Relaxed structures: Cd6TiO8

In Cd6TiO8 at 2 GPa, every Ti atom was replaced by Si, Zr, Sn or Hf. Each began in the structure of Cd6TiO8, and the atoms and the lattice relaxed at 2 GPa within its symmetry.

Cd6TiO8 (Fm-3m), at 2 GPa, relaxed in mBEEF (VASP):
{"group": "Fm-3m", "cell": {"a": 9.335}, "sites": [["Cd", "24d", 0, 0.25, 0.25], ["O", "8c", 0.25, 0.25, 0.25], ["O", "24e", 0, 0, 0.2135], ["Ti", "4a", 0, 0, 0]]}

Cd6SiO8 (Fm-3m), at 2 GPa, relaxed in HSE06 (VASP):
{"group": "Fm-3m", "cell": {"a": 9.184}, "sites": [["Cd", "24d", 0, 0.25, 0.25], ["O", "8c", 0.25, 0.25, 0.25], ["O", "24e", 0, 0, 0.1999], ["Si", "4a", 0, 0, 0]]}

Cd6SiO8 (Fm-3m), at 2 GPa, relaxed in PBEsol (VASP):
{"group": "Fm-3m", "cell": {"a": 9.171}, "sites": [["Cd", "24d", 0, 0.25, 0.25], ["O", "8c", 0.25, 0.25, 0.25], ["O", "24e", 0, 0, 0.2009], ["Si", "4a", 0, 0, 0]]}

Cd6SiO8 (Fm-3m), at 2 GPa, relaxed in r2SCAN (VASP):
{"group": "Fm-3m", "cell": {"a": 9.193}, "sites": [["Cd", "24d", 0, 0.25, 0.25], ["O", "8c", 0.25, 0.25, 0.25], ["O", "24e", 0, 0, 0.2001], ["Si", "4a", 0, 0, 0]]}

Cd6SiO8 (Fm-3m), at 2 GPa, relaxed in mBEEF (VASP):
{"group": "Fm-3m", "cell": {"a": 9.233}, "sites": [["Cd", "24d", 0, 0.25, 0.25], ["O", "8c", 0.25, 0.25, 0.25], ["O", "24e", 0, 0, 0.199], ["Si", "4a", 0, 0, 0]]}

Cd6ZrO8 (Fm-3m), at 2 GPa, relaxed in HSE06 (VASP):
{"group": "Fm-3m", "cell": {"a": 9.378}, "sites": [["Cd", "24d", 0, 0.25, 0.25], ["O", "8c", 0.25, 0.25, 0.25], ["O", "24e", 0, 0, 0.2244], ["Zr", "4a", 0, 0, 0]]}

Cd6ZrO8 (Fm-3m), at 2 GPa, relaxed in PBEsol (VASP):
{"group": "Fm-3m", "cell": {"a": 9.341}, "sites": [["Cd", "24d", 0, 0.25, 0.25], ["O", "8c", 0.25, 0.25, 0.25], ["O", "24e", 0, 0, 0.2258], ["Zr", "4a", 0, 0, 0]]}

Cd6ZrO8 (Fm-3m), at 2 GPa, relaxed in r2SCAN (VASP):
{"group": "Fm-3m", "cell": {"a": 9.38}, "sites": [["Cd", "24d", 0, 0.25, 0.25], ["O", "8c", 0.25, 0.25, 0.25], ["O", "24e", 0, 0, 0.2252], ["Zr", "4a", 0, 0, 0]]}

Cd6ZrO8 (Fm-3m), at 2 GPa, relaxed in mBEEF (VASP):
{"group": "Fm-3m", "cell": {"a": 9.425}, "sites": [["Cd", "24d", 0, 0.25, 0.25], ["O", "8c", 0.25, 0.25, 0.25], ["O", "24e", 0, 0, 0.2238], ["Zr", "4a", 0, 0, 0]]}

Cd6SnO8 (Fm-3m), at 2 GPa, relaxed in HSE06 (VASP):
{"group": "Fm-3m", "cell": {"a": 9.353}, "sites": [["Cd", "24d", 0, 0.25, 0.25], ["O", "8c", 0.25, 0.25, 0.25], ["O", "24e", 0, 0, 0.2219], ["Sn", "4a", 0, 0, 0]]}

Cd6SnO8 (Fm-3m), at 2 GPa, relaxed in PBEsol (VASP):
{"group": "Fm-3m", "cell": {"a": 9.328}, "sites": [["Cd", "24d", 0, 0.25, 0.25], ["O", "8c", 0.25, 0.25, 0.25], ["O", "24e", 0, 0, 0.2241], ["Sn", "4a", 0, 0, 0]]}

Cd6SnO8 (Fm-3m), at 2 GPa, relaxed in r2SCAN (VASP):
{"group": "Fm-3m", "cell": {"a": 9.358}, "sites": [["Cd", "24d", 0, 0.25, 0.25], ["O", "8c", 0.25, 0.25, 0.25], ["O", "24e", 0, 0, 0.2228], ["Sn", "4a", 0, 0, 0]]}

Cd6SnO8 (Fm-3m), at 2 GPa, relaxed in mBEEF (VASP):
{"group": "Fm-3m", "cell": {"a": 9.401}, "sites": [["Cd", "24d", 0, 0.25, 0.25], ["O", "8c", 0.25, 0.25, 0.25], ["O", "24e", 0, 0, 0.2218], ["Sn", "4a", 0, 0, 0]]}

Cd6HfO8 (Fm-3m), at 2 GPa, relaxed in HSE06 (VASP):
{"group": "Fm-3m", "cell": {"a": 9.366}, "sites": [["Cd", "24d", 0, 0.25, 0.25], ["Hf", "4a", 0, 0, 0], ["O", "8c", 0.25, 0.25, 0.25], ["O", "24e", 0, 0, 0.2226]]}

Cd6HfO8 (Fm-3m), at 2 GPa, relaxed in PBEsol (VASP):
{"group": "Fm-3m", "cell": {"a": 9.331}, "sites": [["Cd", "24d", 0, 0.25, 0.25], ["Hf", "4a", 0, 0, 0], ["O", "8c", 0.25, 0.25, 0.25], ["O", "24e", 0, 0, 0.2239]]}

Cd6HfO8 (Fm-3m), at 2 GPa, relaxed in r2SCAN (VASP):
{"group": "Fm-3m", "cell": {"a": 9.367}, "sites": [["Cd", "24d", 0, 0.25, 0.25], ["Hf", "4a", 0, 0, 0], ["O", "8c", 0.25, 0.25, 0.25], ["O", "24e", 0, 0, 0.223]]}

Cd6HfO8 (Fm-3m), at 2 GPa, relaxed in mBEEF (VASP):
{"group": "Fm-3m", "cell": {"a": 9.409}, "sites": [["Cd", "24d", 0, 0.25, 0.25], ["Hf", "4a", 0, 0, 0], ["O", "8c", 0.25, 0.25, 0.25], ["O", "24e", 0, 0, 0.2214]]}
